Relaxed structures: Fm-3m SrF2(110) on I-42d CdGeAs2(110)

2 cells of SrF2(110) on 1 of CdGeAs2(110), with [1-12] along [1-11]; the film is strained by +3.2% and −2.4% in the plane and −0.3% along its normal. The learned potential PET-MAD placed the film on the substrate, for up to three pairs of terminations. DFT then relaxed up to 6 Å on each side of the interface, with the rest of the substrate held and the rest of the film rigid, and the same atoms of each slab alone.

The interface (22 As, 11 Cd, 36 F, 11 Ge and 18 Sr atoms), relaxed in r2SCAN+rVV10:
98
Lattice="7.0349 0 0 -1.9855 6.7489 0 0 0 53.76" pbc="T T F"
As 2.595 6.119 6.809
As -0.196 2.528 7.228
Ge 6.551 0.163 7.735
Cd 2.204 3.675 7.683
As -0.9 5.865 9.231
Ge 6.009 3.418 9.34
Cd 1.619 6.717 9.251
As 3.709 2.598 9.528
As 0.17 2.644 11.352
Cd 0.008 0.012 11.489
Ge 2.498 3.364 11.488
As 2.589 5.811 11.57
As 3.58 2.434 13.46
Ge 3.517 0 13.58
Cd -0.993 3.374 13.58
As -0.786 6.002 13.701
As 2.732 6.002 15.567
Ge 0 0 15.688
Cd 2.525 3.374 15.688
As 0.062 2.434 15.808
As -0.93 5.809 17.674
Cd 3.517 0 17.795
Ge -0.993 3.374 17.795
As 3.725 2.628 17.916
As 0.207 2.628 19.781
Cd 0 0 19.902
Ge 2.525 3.374 19.902
As 2.587 5.809 20.023
As 3.58 2.434 21.888
Ge 3.517 0 22.009
Cd -0.993 3.374 22.009
As -0.786 6.002 22.13
As 2.74 5.989 24
Cd 2.489 3.36 24.106
Ge -1.976 6.747 24.114
As 0.023 2.432 24.236
As -0.853 5.798 26.071
Ge 5.959 3.368 26.206
As 3.647 2.572 26.347
Cd 1.662 6.668 26.313
Cd 6.788 0.139 28.013
Ge 2.291 3.61 28.078
As 0.017 2.757 28.277
As 2.534 5.865 28.657
F 2.84 2.839 29.733
F -1.663 6.549 30.549
Sr 5.254 4.009 30.687
Sr 2.686 0.478 30.755
F 0.417 4.848 30.965
F 4.738 1.706 31.095
Sr 6.177 0.608 32.641
F 4.022 4.76 32.62
F 1.579 1.49 32.661
F -0.668 3.113 32.777
Sr 1.648 3.975 32.772
F 1.842 6.441 32.794
Sr 2.67 0.6 34.748
F 5.044 1.446 34.74
Sr 5.182 3.962 34.734
F -1.702 6.489 34.694
F 2.817 3.115 34.761
F 0.523 4.825 34.766
Sr 6.179 0.594 36.769
F 1.521 1.448 36.768
F -0.707 3.116 36.769
Sr 1.669 3.968 36.769
F 4.046 4.822 36.768
F 1.818 6.49 36.769
Sr 2.662 0.594 38.805
F 5.039 1.448 38.804
F 2.811 3.116 38.804
Sr 5.187 3.968 38.805
F 0.529 4.822 38.804
F -1.699 6.49 38.804
Sr 6.179 0.594 40.84
F 1.521 1.448 40.84
F -0.707 3.116 40.84
Sr 1.669 3.968 40.84
F 4.046 4.822 40.84
F 1.818 6.49 40.84
Sr 2.663 0.594 42.856
F 5.044 1.443 42.889
F 2.813 3.116 42.888
Sr 5.188 3.969 42.856
F 0.534 4.818 42.889
F -1.698 6.49 42.888
F 1.518 1.449 44.889
F -0.703 3.112 44.888
F 4.043 4.823 44.889
F 1.822 6.486 44.888
Sr 6.179 0.591 44.964
Sr 1.669 3.966 44.964
Sr 2.662 0.59 46.794
Sr 5.187 3.965 46.794
F 4.984 1.486 46.913
F 2.877 3.067 46.909
F 0.474 4.86 46.913
F -1.633 6.441 46.909

The strained slab of Fm-3m SrF2(110) alone (36 F and 18 Sr atoms), relaxed in r2SCAN+rVV10:
54
Lattice="7.0349 0 0 -1.9855 6.7489 0 0 0 30.24" pbc="T T F"
F 4.982 1.486 7.022
F 2.861 3.073 7.025
F 0.471 4.861 7.022
F -1.649 6.447 7.025
Sr 2.658 0.593 7.131
Sr 5.182 3.967 7.131
Sr 6.175 0.594 8.967
F 1.515 1.448 9.043
F -0.711 3.114 9.044
Sr 1.664 3.968 8.967
F 4.04 4.823 9.043
F 1.813 6.488 9.044
F 5.034 1.448 11.048
F 2.804 3.116 11.049
F 0.524 4.822 11.048
F -1.706 6.491 11.049
Sr 2.656 0.595 11.076
Sr 5.181 3.969 11.076
Sr 6.173 0.596 13.087
F 1.515 1.45 13.086
F -0.713 3.117 13.086
Sr 1.663 3.97 13.087
F 4.04 4.824 13.086
F 1.812 6.492 13.086
Sr 2.655 0.596 15.122
F 5.032 1.45 15.122
F 2.804 3.117 15.122
Sr 5.18 3.97 15.122
F 0.522 4.824 15.122
F -1.706 6.492 15.122
Sr 6.173 0.596 17.158
F 1.515 1.45 17.157
F -0.713 3.117 17.158
Sr 1.663 3.97 17.158
F 4.04 4.824 17.157
F 1.812 6.492 17.158
Sr 2.657 0.596 19.174
F 5.038 1.445 19.206
F 2.806 3.117 19.206
Sr 5.181 3.97 19.174
F 0.528 4.819 19.206
F -1.704 6.492 19.206
F 1.512 1.45 21.207
F -0.709 3.113 21.206
F 4.037 4.824 21.207
F 1.815 6.488 21.206
Sr 6.172 0.593 21.282
Sr 1.662 3.967 21.282
Sr 2.655 0.592 23.112
Sr 5.18 3.966 23.112
F 4.978 1.487 23.231
F 2.87 3.068 23.227
F 0.467 4.862 23.231
F -1.64 6.442 23.227
